Relaxed point defects in TeSe3Mg4 (R-3m)

Each is one defect in a periodic cell, named by the atoms that it adds and removes. Nearby atoms may have rearranged, and its site needn't be the most stable one. Unless it was free, the lattice is the bulk crystal's, which may come from another functional.

One Se vacancy (Mg32Se23Te8), relaxed in r2SCAN+rVV10:
63
Lattice="1.9712 -10.2425 0 -9.8559 -3.4142 0 -9.8559 -7.9664 -12.8833" pbc="T T T"
Te -11.826 -18.21 -12.879
Te -15.767 -11.378 -12.87
Mg -13.816 -19.333 -11.117
Mg -7.877 -15.952 -11.128
Mg -15.752 -15.933 -11.125
Mg -11.831 -15.928 -11.11
Mg -17.748 -12.519 -11.11
Mg -13.794 -12.524 -11.106
Mg -9.85 -12.524 -11.105
Mg -11.819 -9.104 -11.11
Se -13.798 -17.069 -9.554
Se -9.852 -17.069 -9.552
Se -11.825 -13.656 -9.556
Se -7.882 -13.668 -9.553
Se -15.78 -13.656 -9.55
Se -13.786 -10.24 -9.548
Se -9.854 -10.247 -9.549
Se -7.884 -6.83 -9.546
Mg -13.796 -14.798 -7.997
Mg -9.856 -14.795 -7.994
Mg -5.909 -14.797 -7.995
Mg -11.822 -11.384 -7.993
Mg -7.889 -11.391 -7.995
Mg -13.797 -7.962 -7.994
Mg -9.855 -7.967 -7.995
Mg -5.912 -7.961 -7.996
Se -11.822 -15.936 -6.44
Se -9.855 -12.523 -6.437
Se -5.917 -12.521 -6.436
Se -11.804 -9.094 -6.404
Se -7.906 -9.094 -6.405
Se -3.946 -9.105 -6.441
Se -9.852 -5.714 -6.404
Se -5.91 -5.691 -6.439
Mg -11.824 -13.664 -4.891
Mg -7.887 -13.654 -4.881
Mg -3.935 -13.658 -4.89
Mg -5.912 -10.244 -4.878
Mg -3.948 -6.828 -4.884
Mg -9.857 -10.219 -4.848
Mg -11.798 -6.845 -4.845
Mg -7.905 -6.841 -4.847
Se -9.847 -14.81 -3.327
Se -7.896 -11.369 -3.327
Se -3.941 -11.382 -3.326
Se -5.931 -7.964 -3.327
Se -1.967 -7.958 -3.332
Se -7.884 -4.564 -3.321
Se -3.925 -4.552 -3.327
Mg -7.982 -9.05 -1.852
Mg -9.852 -5.807 -1.856
Mg -1.871 -5.637 -1.855
Mg -5.917 -12.515 -1.759
Mg -3.949 -9.1 -1.76
Mg 0.005 -9.115 -1.767
Mg -5.9 -5.689 -1.763
Mg -3.945 -2.276 -1.771
Te -5.936 -10.23 -0.018
Te -7.887 -6.833 -0.019
Te -3.92 -6.814 -0.015
Te 0.001 -6.826 -0.019
Te -9.855 -3.443 -0.016
Te -1.961 -3.42 -0.019
